Relaxed structures: Fm-3m Cu(110) on Immm Rb2PtS2(011)

5 cells of Cu(110) on 2 of Rb2PtS2(011), with [1-1-1] along [11-1]; the film is strained by +2.9% and −4.2% in the plane and +1.7% along its normal. The learned potential PET-MAD placed the film on the substrate, for up to three pairs of terminations. DFT then relaxed up to 6 Å on each side of the interface, with the rest of the substrate held and the rest of the film rigid, and the same atoms of each slab alone.

The interface (Cu50Pt8Rb16S16), relaxed in r2SCAN+rVV10:
90
Lattice="1.8208 6.0955 0 -7.283 0 0 0 0 48" pbc="T T F"
Rb -3.644 1.667 6.862
Rb -0.003 1.667 6.862
S -5.467 4.385 7.368
S -1.826 4.385 7.368
Pt -3.648 5.28 8.6
Pt -0.006 5.28 8.6
S -3.647 0.124 9.807
S -0.006 0.124 9.807
Rb -5.466 2.886 10.426
Rb -1.824 2.886 10.426
Rb -3.641 5.963 12.628
Rb 0 5.963 12.628
S -3.642 2.629 13.2
S 0 2.629 13.2
Pt -5.462 3.538 14.426
Pt -1.821 3.538 14.426
S -3.641 4.448 15.652
S 0 4.448 15.652
Rb -3.641 1.114 16.224
Rb 0 1.114 16.224
Rb -5.462 4.194 18.461
Rb -1.821 4.194 18.461
S -5.462 0.86 19.033
S -1.821 0.86 19.033
Pt -3.641 1.769 20.259
Pt 0 1.769 20.259
S -5.462 2.679 21.485
S -1.821 2.679 21.485
Rb -3.642 5.441 22.057
Rb 0 5.441 22.057
Rb -3.653 2.356 24.248
Rb 0.004 2.405 24.276
S -1.801 5.204 24.836
S -5.438 5.282 24.794
Pt -3.618 5.937 26.194
Pt 0.015 5.938 26.191
Rb -2.048 3.166 27.421
S 0.029 0.585 27.5
Rb -5.633 3.32 27.48
S -3.606 0.328 27.698
Cu -6.987 0.296 29.749
Cu -3.698 1.513 29.788
Cu -1.158 5.198 29.779
Cu -0.393 2.743 30.012
Cu -4.371 3.975 30.051
Cu -1.694 0.903 31.066
Cu -5.663 2.124 31.086
Cu -2.39 3.349 31.102
Cu 0.843 4.577 31.061
Cu -3.142 5.813 31.083
Cu -6.969 0.297 32.31
Cu -3.669 1.529 32.342
Cu -1.143 5.18 32.337
Cu -0.395 2.726 32.423
Cu -4.417 3.97 32.435
Cu -1.681 0.902 33.629
Cu -5.674 2.123 33.643
Cu 0.857 4.569 33.64
Cu -3.132 5.798 33.631
Cu -2.402 3.354 33.653
Cu -6.957 0.3 34.894
Cu -3.676 1.519 34.906
Cu -0.401 2.735 34.923
Cu -4.41 3.961 34.924
Cu -1.133 5.18 34.908
Cu -1.676 0.91 36.186
Cu -5.682 2.129 36.186
Cu -2.405 3.348 36.186
Cu 0.873 4.567 36.186
Cu -3.133 5.786 36.186
Cu -6.957 0.298 37.444
Cu -3.68 1.518 37.444
Cu -0.402 2.737 37.444
Cu -4.408 3.956 37.444
Cu -1.131 5.175 37.444
Cu -1.677 0.913 38.703
Cu -5.682 2.132 38.703
Cu -2.405 3.351 38.703
Cu 0.872 4.57 38.703
Cu -3.133 5.789 38.703
Cu -6.959 0.298 40.002
Cu -3.681 1.517 40.002
Cu -0.404 2.736 40.002
Cu -4.41 3.955 40.002
Cu -1.132 5.175 40.002
Cu -1.679 0.907 41.173
Cu -5.684 2.126 41.173
Cu -2.407 3.345 41.173
Cu 0.87 4.564 41.173
Cu -3.135 5.784 41.173

The strained slab of Fm-3m Cu(110) alone (Cu50), relaxed in r2SCAN+rVV10:
50
Lattice="1.8208 6.0955 0 -7.283 0 0 0 0 25.6" pbc="T T F"
Cu -6.95 0.29 7.18
Cu -3.673 1.51 7.18
Cu -0.395 2.729 7.18
Cu -4.401 3.948 7.18
Cu -1.124 5.167 7.18
Cu -1.67 0.9 8.35
Cu -5.675 2.119 8.35
Cu -2.398 3.338 8.35
Cu 0.879 4.558 8.35
Cu -3.126 5.777 8.35
Cu -6.949 0.291 9.65
Cu -3.672 1.51 9.65
Cu -0.395 2.729 9.65
Cu -4.4 3.949 9.65
Cu -1.123 5.168 9.65
Cu -1.669 0.901 10.906
Cu -5.674 2.12 10.906
Cu -2.397 3.339 10.906
Cu 0.88 4.558 10.906
Cu -3.125 5.777 10.906
Cu -6.948 0.291 12.169
Cu -3.671 1.51 12.169
Cu -0.394 2.729 12.169
Cu -4.399 3.948 12.169
Cu -1.122 5.167 12.169
Cu -1.668 0.9 13.433
Cu -5.673 2.119 13.433
Cu -2.396 3.339 13.433
Cu 0.881 4.558 13.433
Cu -3.124 5.777 13.433
Cu -6.949 0.289 14.691
Cu -3.671 1.508 14.691
Cu -0.394 2.728 14.691
Cu -4.399 3.947 14.691
Cu -1.122 5.166 14.691
Cu -1.668 0.904 15.95
Cu -5.674 2.123 15.95
Cu -2.396 3.342 15.95
Cu 0.881 4.561 15.95
Cu -3.125 5.78 15.95
Cu -6.95 0.289 17.25
Cu -3.672 1.508 17.25
Cu -0.395 2.727 17.25
Cu -4.401 3.946 17.25
Cu -1.123 5.165 17.25
Cu -1.67 0.898 18.42
Cu -5.676 2.117 18.42
Cu -2.398 3.336 18.42
Cu 0.879 4.555 18.42
Cu -3.127 5.774 18.42
